Relaxed structures from a DFT study of an adlayer of SiH3 on Si-terminated hexagonal MoSi2(10-11)

They can include metastable forms and reference structures, such as a clean host or a free molecule. Learned potentials proposed many of the starting structures, and made any amorphous part.

A slab (H18Mo18Si48), relaxed in rev-vdW-DF2 with the first 27 atoms held:
84
Lattice="10.3614 0 0 -1.1248 10.3002 0 0 0 25" pbc="T T F"
Si 4.466 0.665 6
Si 9.451 2.389 6.018
Si 7.545 4.098 6
Si 2.169 5.822 6.018
Si 0.262 7.532 6
Si 5.248 9.255 6.018
Si 1.502 1.751 6.596
Si 4.58 5.184 6.596
Si 7.659 8.617 6.596
Si 7.383 1.099 7.139
Mo 5.476 2.832 7.148
Si 0.1 4.532 7.139
Mo 8.555 6.265 7.148
Si 3.179 7.965 7.139
Mo 1.273 9.699 7.148
Mo 9.818 0.487 7.717
Mo 2.536 3.92 7.717
Mo 5.614 7.354 7.717
Si 3.408 1.566 8.296
Mo 8.417 3.292 8.287
Si 6.487 4.999 8.296
Mo 1.134 6.726 8.287
Si -0.796 8.433 8.296
Mo 4.213 10.159 8.287
Si 0.491 2.657 8.839
Si 3.57 6.09 8.839
Si 6.649 9.524 8.839
Si 1.394 0.343 9.38
Si 6.384 2.105 9.406
Si 4.463 3.789 9.398
Si 9.457 5.515 9.396
Si 7.539 7.225 9.374
Si 2.201 8.925 9.398
Si 8.798 1.441 9.983
Si 1.529 4.868 9.999
Si 4.588 8.338 10.061
Si 4.321 0.774 10.54
Si 0.054 7.658 10.544
Mo 8.529 9.386 10.501
Mo 2.373 2.507 10.589
Si 7.381 4.255 10.577
Mo 5.429 5.989 10.564
Mo 6.766 0.193 11.096
Mo 9.811 3.61 11.084
Mo 2.501 7.055 11.171
Mo 5.353 3.001 11.714
Mo 8.428 6.465 11.683
Mo 1.111 9.821 11.705
Si 0.202 1.204 11.794
Si 6.483 8.126 11.845
Si 3.337 4.652 11.885
Si 7.836 2.33 12.127
Si 0.476 5.696 12.119
Si 3.697 9.346 12.292
Si 3.16 1.562 12.72
Si 6.212 5.082 12.711
Si 9.303 8.63 12.828
Si 8.695 0.083 12.945
Si 1.356 3.494 12.855
Si 4.419 7.028 12.883
H 2.169 0.213 13.348
H 9.041 6.239 13.429
Si 1.562 7.937 13.372
H 5.954 2.733 13.479
H 0.549 7.006 14.073
Si 7.724 5.77 14.247
Si 4.663 2.172 14.289
H 2.382 8.335 14.576
H 5.239 0.96 14.941
Si 0.924 2.671 15.032
H 8.293 4.591 14.969
Si 4.103 6.366 15.151
H 7.404 6.879 15.19
H 1.379 1.268 15.28
H 9.811 2.751 15.272
H 4.316 3.219 15.285
Si 7.114 10.233 15.251
H 2.727 5.809 15.35
H 6.14 9.126 15.498
H 5.084 5.351 15.64
H 7.635 1.218 15.738
H 1.626 3.561 16.008
H 4.27 7.586 15.998
H 8.364 9.963 16.023

A slab (H18Mo18Si48), relaxed in rev-vdW-DF2 with the first 27 atoms held:
84
Lattice="10.3614 0 0 -1.1248 10.3002 0 0 0 25" pbc="T T F"
Si 4.466 0.665 6
Si 9.451 2.389 6.018
Si 7.545 4.098 6
Si 2.169 5.822 6.018
Si 0.262 7.532 6
Si 5.248 9.255 6.018
Si 1.502 1.751 6.596
Si 4.58 5.184 6.596
Si 7.659 8.617 6.596
Si 7.383 1.099 7.139
Mo 5.476 2.832 7.148
Si 0.1 4.532 7.139
Mo 8.555 6.265 7.148
Si 3.179 7.965 7.139
Mo 1.273 9.699 7.148
Mo 9.818 0.487 7.717
Mo 2.536 3.92 7.717
Mo 5.614 7.354 7.717
Si 3.408 1.566 8.296
Mo 8.417 3.292 8.287
Si 6.487 4.999 8.296
Mo 1.134 6.726 8.287
Si -0.796 8.433 8.296
Mo 4.213 10.159 8.287
Si 0.491 2.657 8.839
Si 3.57 6.09 8.839
Si 6.649 9.524 8.839
Si 1.39 0.351 9.375
Si 6.389 2.08 9.402
Si 4.469 3.784 9.375
Si 9.468 5.513 9.402
Si 7.548 7.217 9.375
Si 2.185 8.947 9.402
Si 8.806 1.443 10.001
Si 1.524 4.876 10.001
Si 4.603 8.31 10.001
Mo 2.383 2.525 10.538
Mo 5.462 5.958 10.538
Mo 8.541 9.392 10.538
Si 4.302 0.796 10.571
Si 7.381 4.23 10.571
Si 0.098 7.663 10.571
Mo 6.742 0.173 11.111
Mo 9.821 3.606 11.112
Mo 2.538 7.04 11.111
Mo 5.349 2.981 11.705
Mo 8.428 6.415 11.705
Mo 1.145 9.848 11.705
Si 0.259 1.206 11.851
Si 3.338 4.64 11.85
Si 6.417 8.073 11.851
Si 7.841 2.345 12.142
Si 0.559 5.778 12.142
Si 3.638 9.212 12.142
Si 3.032 1.623 12.755
Si 6.112 5.056 12.755
Si 9.19 8.49 12.754
Si 8.648 0.101 12.866
Si 1.366 3.534 12.867
Si 4.445 6.967 12.866
H 6.033 2.576 13.374
H 9.111 6.013 13.375
H 1.829 9.441 13.374
Si 4.641 2.248 14.218
Si 7.721 5.68 14.218
Si 0.437 9.115 14.218
H 5.158 1.032 14.921
H 8.238 4.464 14.92
H 0.951 7.899 14.924
Si 0.796 3.073 15.109
Si 3.872 6.507 15.108
Si 6.952 9.94 15.108
H 9.993 2.137 15.185
H 4.423 3.348 15.199
H 2.706 5.573 15.185
H 7.502 6.779 15.2
H 5.786 9.005 15.184
H 0.218 10.216 15.198
H 7.667 0.957 15.696
H 0.385 4.389 15.697
H 3.463 7.825 15.695
H 1.917 2.523 15.931
H 4.992 5.957 15.93
H 8.073 9.389 15.929

A slab (H21Mo18Si49), relaxed in rev-vdW-DF2 with the first 27 atoms held:
88
Lattice="10.3614 0 0 -1.1248 10.3002 0 0 0 25" pbc="T T F"
Si 4.466 0.665 6
Si 9.451 2.389 6.018
Si 7.545 4.098 6
Si 2.169 5.822 6.018
Si 0.262 7.532 6
Si 5.248 9.255 6.018
Si 1.502 1.751 6.596
Si 4.58 5.184 6.596
Si 7.659 8.617 6.596
Si 7.383 1.099 7.139
Mo 5.476 2.832 7.148
Si 0.1 4.532 7.139
Mo 8.555 6.265 7.148
Si 3.179 7.965 7.139
Mo 1.273 9.699 7.148
Mo 9.818 0.487 7.717
Mo 2.536 3.92 7.717
Mo 5.614 7.354 7.717
Si 3.408 1.566 8.296
Mo 8.417 3.292 8.287
Si 6.487 4.999 8.296
Mo 1.134 6.726 8.287
Si -0.796 8.433 8.296
Mo 4.213 10.159 8.287
Si 0.491 2.657 8.839
Si 3.57 6.09 8.839
Si 6.649 9.524 8.839
Si 1.389 0.348 9.364
Si 6.389 2.087 9.401
Si 4.467 3.792 9.384
Si 9.469 5.527 9.422
Si 7.545 7.224 9.371
Si 2.175 8.945 9.395
Si 8.802 1.45 10.009
Si 1.52 4.873 10.003
Si 4.614 8.292 9.984
Mo 2.387 2.53 10.524
Mo 8.536 9.39 10.532
Si 4.304 0.805 10.559
Si 7.383 4.228 10.55
Mo 5.468 5.935 10.579
Si 0.106 7.611 10.613
Mo 6.736 0.182 11.101
Mo 9.831 3.609 11.105
Mo 2.568 7.04 11.087
Mo 5.361 2.995 11.703
Mo 8.345 6.43 11.679
Mo 1.139 9.845 11.669
Si 0.263 1.209 11.833
Si 3.346 4.648 11.881
Si 6.385 8.089 11.865
Si 3.624 9.202 12.084
Si 7.842 2.375 12.164
Si 0.67 5.793 12.313
Si 3.006 1.599 12.726
Si 9.172 8.474 12.748
Si 8.639 0.127 12.849
Si 1.347 3.476 12.864
Si 6.088 5.051 12.933
Si 4.402 6.975 12.909
H 7.79 5.575 13.179
H 1.827 9.438 13.314
H 6.018 2.544 13.363
Si 9.495 5.855 13.983
Si 4.644 2.109 14.173
Si 0.41 9.232 14.178
H 9.221 4.482 14.515
H 5.19 0.886 14.832
H 0.968 8.119 14.993
H 1.272 0.086 15.076
H 9.397 6.789 15.146
Si 7.187 9.688 15.069
Si 1.024 3.047 15.184
H 4.317 3.143 15.186
Si 3.884 7.357 15.182
H 3.303 8.739 15.165
Si 6.352 4.89 15.302
H 7.394 8.222 15.262
H 10.036 2.443 15.412
H 5.789 10.03 15.478
H 6.997 3.558 15.558
H 2.857 6.4 15.698
H 2.054 2.145 15.778
H 7.255 5.972 15.79
H 1.116 4.361 15.899
H 9.263 0.112 15.964
H 5.083 4.954 16.078
H 5.045 7.397 16.116

A slab (H21Mo18Si49), relaxed in rev-vdW-DF2 with the first 27 atoms held:
88
Lattice="10.3614 0 0 -1.1248 10.3002 0 0 0 25" pbc="T T F"
Si 4.466 0.665 6
Si 9.451 2.389 6.018
Si 7.545 4.098 6
Si 2.169 5.822 6.018
Si 0.262 7.532 6
Si 5.248 9.255 6.018
Si 1.502 1.751 6.596
Si 4.58 5.184 6.596
Si 7.659 8.617 6.596
Si 7.383 1.099 7.139
Mo 5.476 2.832 7.148
Si 0.1 4.532 7.139
Mo 8.555 6.265 7.148
Si 3.179 7.965 7.139
Mo 1.273 9.699 7.148
Mo 9.818 0.487 7.717
Mo 2.536 3.92 7.717
Mo 5.614 7.354 7.717
Si 3.408 1.566 8.296
Mo 8.417 3.292 8.287
Si 6.487 4.999 8.296
Mo 1.134 6.726 8.287
Si -0.796 8.433 8.296
Mo 4.213 10.159 8.287
Si 0.491 2.657 8.839
Si 3.57 6.09 8.839
Si 6.649 9.524 8.839
Si 7.561 7.22 9.341
Si 1.385 0.371 9.379
Si 6.38 2.107 9.423
Si 4.467 3.8 9.365
Si 9.456 5.529 9.436
Si 2.163 8.973 9.41
Si 8.781 1.468 10.05
Si 1.499 4.874 10.004
Si 4.56 8.308 10.02
Mo 5.503 5.95 10.418
Mo 2.384 2.548 10.534
Mo 8.52 9.387 10.528
Si 4.307 0.819 10.646
Si 7.386 4.206 10.632
Si 0.099 7.628 10.615
Mo 6.751 0.189 11.108
Mo 9.841 3.604 11.09
Mo 2.532 7.048 11.077
Si 6.454 8.142 11.647
Mo 5.297 3.114 11.691
Mo 8.317 6.467 11.701
Mo 1.138 9.893 11.685
Si 0.226 1.232 11.887
Si 3.312 4.734 11.85
Si 3.67 9.08 12.225
Si 0.65 5.807 12.299
Si 7.754 2.414 12.415
Si 2.958 1.669 12.83
Si 5.818 5.647 12.813
Si 9.214 8.511 12.761
Si 8.614 0.064 12.863
Si 1.305 3.512 12.889
H 5.781 4.031 13.242
H 7.413 5.811 13.305
H 1.934 9.48 13.272
Si 3.858 6.941 13.364
Si 4.929 1.969 13.958
Si 9.476 5.959 13.969
Si 0.439 9.344 14.164
H 5.293 0.558 14.316
H 9.307 4.563 14.437
Si 8.011 2.602 14.782
H 7.283 7.821 14.947
H 1.053 8.263 14.984
Si 7.056 9.298 14.961
H 1.225 0.182 15.062
H 9.433 2.459 15.219
H 4.866 2.767 15.22
Si 1.665 3.513 15.247
H 9.415 6.834 15.181
H 7.39 3.853 15.328
H 5.623 9.508 15.325
H 3.033 4.081 15.433
H 7.265 1.491 15.46
Si 3.428 7.116 15.686
H 1.631 2.143 15.838
H 0.699 4.386 15.982
H 7.958 9.891 15.994
H 2.143 6.495 16.122
H 3.425 8.548 16.119
H 4.563 6.416 16.367

A slab (H21Mo18Si49), relaxed in rev-vdW-DF2 with the first 27 atoms held:
88
Lattice="10.3614 0 0 -1.1248 10.3002 0 0 0 25" pbc="T T F"
Si 4.466 0.665 6
Si 9.451 2.389 6.018
Si 7.545 4.098 6
Si 2.169 5.822 6.018
Si 0.262 7.532 6
Si 5.248 9.255 6.018
Si 1.502 1.751 6.596
Si 4.58 5.184 6.596
Si 7.659 8.617 6.596
Si 7.383 1.099 7.139
Mo 5.476 2.832 7.148
Si 0.1 4.532 7.139
Mo 8.555 6.265 7.148
Si 3.179 7.965 7.139
Mo 1.273 9.699 7.148
Mo 9.818 0.487 7.717
Mo 2.536 3.92 7.717
Mo 5.614 7.354 7.717
Si 3.408 1.566 8.296
Mo 8.417 3.292 8.287
Si 6.487 4.999 8.296
Mo 1.134 6.726 8.287
Si -0.796 8.433 8.296
Mo 4.213 10.159 8.287
Si 0.491 2.657 8.839
Si 3.57 6.09 8.839
Si 6.649 9.524 8.839
Si 1.409 0.36 9.36
Si 6.373 2.092 9.397
Si 4.463 3.793 9.364
Si 9.451 5.528 9.416
Si 7.534 7.239 9.358
Si 2.188 8.944 9.411
Si 8.792 1.438 9.985
Si 1.509 4.866 10.002
Si 4.588 8.322 10.05
Mo 5.446 5.95 10.513
Mo 8.522 9.39 10.539
Si 4.3 0.794 10.632
Mo 2.408 2.527 10.551
Si 7.377 4.243 10.553
Si 0.035 7.64 10.588
Mo 6.751 0.185 11.099
Mo 9.825 3.601 11.11
Mo 2.504 7.034 11.16
Mo 1.103 9.858 11.614
Mo 5.366 3.047 11.696
Mo 8.314 6.463 11.666
Si 0.256 1.216 11.803
Si 3.349 4.653 11.798
Si 6.436 8.185 11.89
Si 7.815 2.355 12.11
Si 0.508 5.748 12.261
H 1.769 8.225 12.424
Si 3.614 9.415 12.453
Si 4.442 7.015 12.709
Si 1.261 3.368 12.934
Si 6.015 5.139 12.852
Si 8.535 0.104 12.96
Si 2.744 1.479 12.977
Si 8.909 8.492 12.957
H 7.75 5.567 13.138
H 6.183 2.643 13.239
Si 9.399 5.813 14.001
Si 0.435 9.316 14.04
Si 4.622 2.297 14.061
H 9.015 4.446 14.471
H 5.373 1.272 14.839
H 1.118 8.196 14.764
Si 3.789 9.064 14.831
H 4.349 3.384 15.046
H 1.188 0.024 15.087
Si 8.747 0.892 15.183
Si 1.619 3.982 15.227
Si 5.981 5.606 15.186
H 9.32 6.754 15.164
H 3.444 7.655 15.212
H 5.218 9.312 15.206
H 9.897 1.843 15.273
H 2.55 5.147 15.317
H 6.67 6.919 15.368
H 7.501 1.645 15.535
H 2.901 9.938 15.664
H 4.629 5.648 15.802
H 0.348 4.361 15.913
H 6.79 4.533 15.853
H 2.18 2.814 15.972
H 7.823 10.075 16.157

A slab (H21Mo18Si49), relaxed in rev-vdW-DF2 with the first 27 atoms held:
88
Lattice="10.3614 0 0 -1.1248 10.3002 0 0 0 25" pbc="T T F"
Si 4.466 0.665 6
Si 9.451 2.389 6.018
Si 7.545 4.098 6
Si 2.169 5.822 6.018
Si 0.262 7.532 6
Si 5.248 9.255 6.018
Si 1.502 1.751 6.596
Si 4.58 5.184 6.596
Si 7.659 8.617 6.596
Si 7.383 1.099 7.139
Mo 5.476 2.832 7.148
Si 0.1 4.532 7.139
Mo 8.555 6.265 7.148
Si 3.179 7.965 7.139
Mo 1.273 9.699 7.148
Mo 9.818 0.487 7.717
Mo 2.536 3.92 7.717
Mo 5.614 7.354 7.717
Si 3.408 1.566 8.296
Mo 8.417 3.292 8.287
Si 6.487 4.999 8.296
Mo 1.134 6.726 8.287
Si -0.796 8.433 8.296
Mo 4.213 10.159 8.287
Si 0.491 2.657 8.839
Si 3.57 6.09 8.839
Si 6.649 9.524 8.839
Si 1.409 0.361 9.36
Si 6.373 2.092 9.396
Si 4.463 3.794 9.364
Si 9.451 5.528 9.416
Si 7.535 7.239 9.357
Si 2.187 8.945 9.412
Si 8.791 1.437 9.985
Si 1.51 4.867 10.003
Si 4.588 8.322 10.049
Mo 5.446 5.951 10.513
Mo 8.523 9.389 10.539
Si 4.299 0.793 10.632
Mo 2.408 2.527 10.552
Si 7.376 4.244 10.554
Si 0.035 7.64 10.588
Mo 6.75 0.185 11.099
Mo 9.825 3.601 11.111
Mo 2.503 7.036 11.158
Mo 1.102 9.858 11.615
Mo 5.364 3.047 11.696
Mo 8.315 6.465 11.666
Si 0.256 1.216 11.8
Si 3.347 4.654 11.801
Si 6.433 8.183 11.887
Si 7.814 2.355 12.108
Si 0.509 5.75 12.262
H 1.762 8.223 12.425
Si 3.613 9.409 12.451
Si 4.44 7.011 12.711
Si 1.265 3.372 12.933
Si 6.008 5.138 12.857
Si 8.534 0.103 12.958
Si 2.749 1.482 12.978
Si 8.908 8.493 12.959
H 7.748 5.573 13.14
H 6.204 2.649 13.229
Si 9.396 5.815 14.002
Si 0.435 9.314 14.041
Si 4.63 2.295 14.058
H 9.018 4.447 14.472
H 5.386 1.263 14.823
H 1.118 8.192 14.762
Si 3.791 9.062 14.831
H 1.192 0.021 15.09
H 4.359 3.373 15.054
Si 8.749 0.896 15.179
Si 1.62 3.989 15.225
Si 5.986 5.602 15.192
H 9.316 6.755 15.165
H 3.445 7.654 15.214
H 5.22 9.309 15.202
H 9.909 1.836 15.272
H 2.55 5.155 15.305
H 6.669 6.919 15.368
H 7.511 1.661 15.531
H 2.905 9.938 15.665
H 4.634 5.641 15.808
H 0.35 4.372 15.912
H 6.801 4.535 15.861
H 2.184 2.826 15.977
H 7.815 10.077 16.152

A slab (H21Mo18Si49), relaxed in rev-vdW-DF2 with the first 27 atoms held:
88
Lattice="10.3614 0 0 -1.1248 10.3002 0 0 0 25" pbc="T T F"
Si 4.466 0.665 6
Si 9.451 2.389 6.018
Si 7.545 4.098 6
Si 2.169 5.822 6.018
Si 0.262 7.532 6
Si 5.248 9.255 6.018
Si 1.502 1.751 6.596
Si 4.58 5.184 6.596
Si 7.659 8.617 6.596
Si 7.383 1.099 7.139
Mo 5.476 2.832 7.148
Si 0.1 4.532 7.139
Mo 8.555 6.265 7.148
Si 3.179 7.965 7.139
Mo 1.273 9.699 7.148
Mo 9.818 0.487 7.717
Mo 2.536 3.92 7.717
Mo 5.614 7.354 7.717
Si 3.408 1.566 8.296
Mo 8.417 3.292 8.287
Si 6.487 4.999 8.296
Mo 1.134 6.726 8.287
Si -0.796 8.433 8.296
Mo 4.213 10.159 8.287
Si 0.491 2.657 8.839
Si 3.57 6.09 8.839
Si 6.649 9.524 8.839
Si 1.379 0.355 9.374
Si 6.383 2.072 9.415
Si 4.468 3.788 9.372
Si 9.465 5.543 9.416
Si 7.542 7.221 9.385
Si 2.159 8.94 9.389
Si 1.521 4.877 9.985
Si 4.616 8.29 9.985
Si 8.786 1.47 10.065
Si 4.274 0.782 10.514
Mo 2.367 2.535 10.504
Si 7.377 4.195 10.528
Mo 5.467 5.921 10.624
Si 0.094 7.637 10.614
Mo 8.515 9.405 10.556
Mo 9.841 3.635 11.068
Mo 2.546 7.038 11.059
Mo 6.721 0.164 11.231
Mo 5.321 2.949 11.648
Mo 8.357 6.413 11.7
Mo 1.153 9.892 11.686
Si 0.342 1.257 11.818
Si 3.369 4.665 11.843
Si 6.391 8.054 11.866
Si 3.524 9.099 12.057
Si 7.914 2.574 12.341
Si 0.639 5.818 12.295
Si 3.225 1.721 12.678
Si 9.172 8.469 12.747
Si 1.405 3.496 12.77
Si 8.76 0.265 12.865
Si 6.126 4.933 12.924
Si 4.394 6.965 12.908
H 5.621 10.274 12.999
H 7.83 5.556 13.23
H 1.746 9.592 13.417
Si 5.701 1.293 13.473
Si 9.511 5.794 14.015
H 4.791 0.263 14.14
Si 0.373 9.238 14.215
H 9.318 4.401 14.533
H 6.638 1.617 14.609
H 0.925 8.125 15.033
H 1.146 0.069 15.116
Si 1.614 3.08 15.094
Si 7.268 9.752 15.095
H 9.345 6.725 15.173
Si 3.797 7.193 15.182
Si 6.244 4.746 15.277
H 3.245 8.58 15.251
H 5.806 9.529 15.322
H 0.515 2.162 15.515
H 7.082 3.539 15.545
H 7.966 8.478 15.452
H 2.92 2.529 15.572
H 2.735 6.224 15.582
H 1.408 4.406 15.757
H 4.877 4.506 15.832
H 6.893 5.913 15.943
H 8.882 0.518 16.024
H 4.919 7.132 16.16

A slab (H21Mo18Si49), relaxed in rev-vdW-DF2 with the first 27 atoms held:
88
Lattice="10.3614 0 0 -1.1248 10.3002 0 0 0 25" pbc="T T F"
Si 4.466 0.665 6
Si 9.451 2.389 6.018
Si 7.545 4.098 6
Si 2.169 5.822 6.018
Si 0.262 7.532 6
Si 5.248 9.255 6.018
Si 1.502 1.751 6.596
Si 4.58 5.184 6.596
Si 7.659 8.617 6.596
Si 7.383 1.099 7.139
Mo 5.476 2.832 7.148
Si 0.1 4.532 7.139
Mo 8.555 6.265 7.148
Si 3.179 7.965 7.139
Mo 1.273 9.699 7.148
Mo 9.818 0.487 7.717
Mo 2.536 3.92 7.717
Mo 5.614 7.354 7.717
Si 3.408 1.566 8.296
Mo 8.417 3.292 8.287
Si 6.487 4.999 8.296
Mo 1.134 6.726 8.287
Si -0.796 8.433 8.296
Mo 4.213 10.159 8.287
Si 0.491 2.657 8.839
Si 3.57 6.09 8.839
Si 6.649 9.524 8.839
Si 1.394 0.353 9.362
Si 6.367 2.094 9.409
Si 4.455 3.799 9.356
Si 9.457 5.537 9.417
Si 7.536 7.231 9.375
Si 2.188 8.939 9.397
Si 8.766 1.413 9.949
Si 1.518 4.883 10.002
Si 4.599 8.329 10.058
Mo 2.382 2.512 10.526
Mo 5.437 5.949 10.527
Si 4.332 0.722 10.563
Si 7.383 4.221 10.569
Si 0.095 7.633 10.626
Mo 8.561 9.387 10.553
Mo 6.777 0.175 11.113
Mo 9.846 3.604 11.081
Mo 2.545 7.064 11.093
Mo 5.313 3.014 11.638
Mo 8.354 6.418 11.665
Mo 1.099 9.935 11.668
Si 0.169 1.253 11.766
Si 3.363 4.667 11.827
Si 6.39 8.083 11.911
Si 7.838 2.36 12.188
Si 0.589 5.767 12.31
Si 3.503 9.262 12.47
Si 3.403 1.684 12.679
Si 1.449 3.47 12.76
Si 6.136 5.114 12.79
Si 9.156 8.433 12.849
Si 8.658 0.056 12.864
H 1.301 0.555 12.911
Si 4.419 6.933 12.858
H 7.825 5.648 13.287
H 7.792 2.627 13.829
Si 6.076 2.48 13.944
Si 0.817 8.88 13.934
Si 9.456 5.728 14.038
H 6.291 1.086 14.407
H 1.348 7.565 14.39
H 9.216 4.336 14.548
Si 3.814 9.459 14.844
H 4.176 4.437 14.968
Si 4.116 5.927 14.992
Si 1.534 2.95 15.076
H 0.718 9.756 15.14
H 6.002 3.318 15.188
H 9.297 6.675 15.188
H 5.256 9.332 15.182
Si 7.727 10.005 15.221
H 4.367 0.442 15.369
H 0.364 2.072 15.362
H 2.743 6.263 15.485
H 2.768 2.287 15.595
H 3.128 8.399 15.641
H 7.398 8.592 15.579
H 9.119 10.286 15.649
H 1.35 4.249 15.791
H 5.149 6.444 15.941
H 7.953 0.645 15.963

A slab (H24Mo18Si50), relaxed in rev-vdW-DF2 with the first 27 atoms held:
92
Lattice="10.3614 0 0 -1.1248 10.3002 0 0 0 25" pbc="T T F"
Si 4.466 0.665 6
Si 9.451 2.389 6.018
Si 7.545 4.098 6
Si 2.169 5.822 6.018
Si 0.262 7.532 6
Si 5.248 9.255 6.018
Si 1.502 1.751 6.596
Si 4.58 5.184 6.596
Si 7.659 8.617 6.596
Si 7.383 1.099 7.139
Mo 5.476 2.832 7.148
Si 0.1 4.532 7.139
Mo 8.555 6.265 7.148
Si 3.179 7.965 7.139
Mo 1.273 9.699 7.148
Mo 9.818 0.487 7.717
Mo 2.536 3.92 7.717
Mo 5.614 7.354 7.717
Si 3.408 1.566 8.296
Mo 8.417 3.292 8.287
Si 6.487 4.999 8.296
Mo 1.134 6.726 8.287
Si -0.796 8.433 8.296
Mo 4.213 10.159 8.287
Si 0.491 2.657 8.839
Si 3.57 6.09 8.839
Si 6.649 9.524 8.839
Si 1.379 0.347 9.381
Si 6.369 2.085 9.393
Si 4.456 3.796 9.376
Si 9.474 5.511 9.376
Si 7.546 7.209 9.369
Si 2.177 8.949 9.417
Si 8.8 1.433 10.003
Si 1.535 4.87 10.006
Si 4.575 8.305 10.006
Si 4.295 0.791 10.546
Mo 2.339 2.496 10.537
Si 7.336 4.199 10.513
Si 0.11 7.657 10.547
Mo 5.466 5.953 10.586
Mo 8.523 9.359 10.617
Mo 6.736 0.197 11.082
Mo 9.796 3.67 11.124
Mo 2.547 7.022 11.174
Mo 8.362 6.425 11.63
Mo 5.271 3.026 11.668
Si 6.429 8.171 11.731
Mo 1.099 9.846 11.672
Si 0.237 1.242 11.833
Si 3.297 4.624 11.836
Si 7.679 2.317 12.196
Si 0.454 5.851 12.241
Si 3.607 9.295 12.198
Si 3.299 1.81 12.71
Si 8.681 0.116 12.887
Si 1.331 3.491 12.862
Si 6.214 5.032 12.93
Si 4.636 7.101 12.864
Si 9.418 8.38 12.865
H 7.517 7.284 12.964
Si 8.711 4.462 13.214
H 0.842 9.174 13.341
H 7.911 2.984 13.679
H 0.528 5.859 13.762
Si 2.584 6.74 13.783
Si 2.461 0.323 14.182
Si 5.287 2.542 14.26
H 5.387 1.079 14.61
H 9.186 4.577 14.624
H 2.557 5.467 14.562
H 2.202 7.853 14.711
H 1.173 0.649 14.853
H 6.47 3.145 14.982
H 4.146 3.067 15.078
Si 8.254 0.14 15.216
Si 1.008 3.281 15.228
Si 6.036 5.714 15.229
Si 9.487 7.937 15.218
H 2.285 10.038 15.168
H 6.078 7.204 15.302
H -0.281 6.579 15.381
H 7.737 1.506 15.501
H -0.189 2.428 15.501
H 6.107 9.423 15.603
H 8.093 7.869 15.729
H 0.758 4.625 15.832
H 4.75 5.254 15.825
H 2.198 2.689 15.905
H 7.194 5.201 16.034
H -0.06 8.877 16.042
H 8.366 10.281 16.03

A slab (H24Mo18Si50), relaxed in rev-vdW-DF2 with the first 27 atoms held:
92
Lattice="10.3614 0 0 -1.1248 10.3002 0 0 0 25" pbc="T T F"
Si 4.466 0.665 6
Si 9.451 2.389 6.018
Si 7.545 4.098 6
Si 2.169 5.822 6.018
Si 0.262 7.532 6
Si 5.248 9.255 6.018
Si 1.502 1.751 6.596
Si 4.58 5.184 6.596
Si 7.659 8.617 6.596
Si 7.383 1.099 7.139
Mo 5.476 2.832 7.148
Si 0.1 4.532 7.139
Mo 8.555 6.265 7.148
Si 3.179 7.965 7.139
Mo 1.273 9.699 7.148
Mo 9.818 0.487 7.717
Mo 2.536 3.92 7.717
Mo 5.614 7.354 7.717
Si 3.408 1.566 8.296
Mo 8.417 3.292 8.287
Si 6.487 4.999 8.296
Mo 1.134 6.726 8.287
Si -0.796 8.433 8.296
Mo 4.213 10.159 8.287
Si 0.491 2.657 8.839
Si 3.57 6.09 8.839
Si 6.649 9.524 8.839
Si 4.458 3.791 9.344
Si 1.387 0.364 9.368
Si 6.356 2.079 9.39
Si 9.445 5.524 9.41
Si 7.54 7.231 9.37
Si 2.189 8.97 9.392
Si 8.77 1.457 10.012
Si 1.47 4.899 10.028
Si 4.593 8.318 10.044
Mo 5.443 5.948 10.521
Si 4.29 0.75 10.619
Mo 2.314 2.529 10.576
Si 7.307 4.264 10.561
Si 0.081 7.674 10.562
Mo 8.532 9.4 10.567
Mo 6.76 0.16 11.101
Mo 2.545 7.083 11.054
Mo 9.751 3.682 11.252
Mo 5.194 3.021 11.557
Mo 8.399 6.47 11.599
Mo 1.057 9.875 11.612
Si 0.251 1.265 11.739
Si 3.242 4.727 11.819
Si 6.39 8.052 11.847
Si 7.547 2.334 12.112
Si 0.523 6.011 12.358
Si 3.487 9.229 12.398
Si 3.366 1.808 12.826
Si 4.442 6.868 12.783
Si 8.664 0.139 12.878
Si 1.34 3.558 12.898
Si 8.964 8.351 13.058
H 0.25 9.058 13.12
H 7.744 5.862 13.216
Si 5.226 4.699 13.327
Si 8.733 4.516 13.388
Si 2.095 0.344 14.035
H 7.547 3.768 13.994
H 1.741 8.07 14.411
Si 1.402 6.631 14.481
H 0.725 0.625 14.555
H 9.507 4.871 14.616
H 5.705 9.386 14.643
Si 4.227 9.6 14.637
H 2.676 5.881 14.687
H 9.556 2.451 14.871
Si 8.735 1.203 15.006
H 5.109 0.715 15.074
Si 1.8 3.369 15.243
H 1.681 9.972 15.16
H 7.332 1.621 15.304
H 3.27 3.606 15.366
Si 8.697 8.073 15.415
Si 5.702 4.779 15.657
H 0.577 6.458 15.713
H 8.795 6.627 15.736
H 7.303 8.501 15.732
H 3.651 8.691 15.68
H 1.532 2.05 15.882
H 6.947 5.562 15.898
H 1.071 4.381 16.067
H 9.267 0.452 16.177
H 5.861 3.405 16.224
H -0.678 8.838 16.233
H 4.576 5.486 16.339
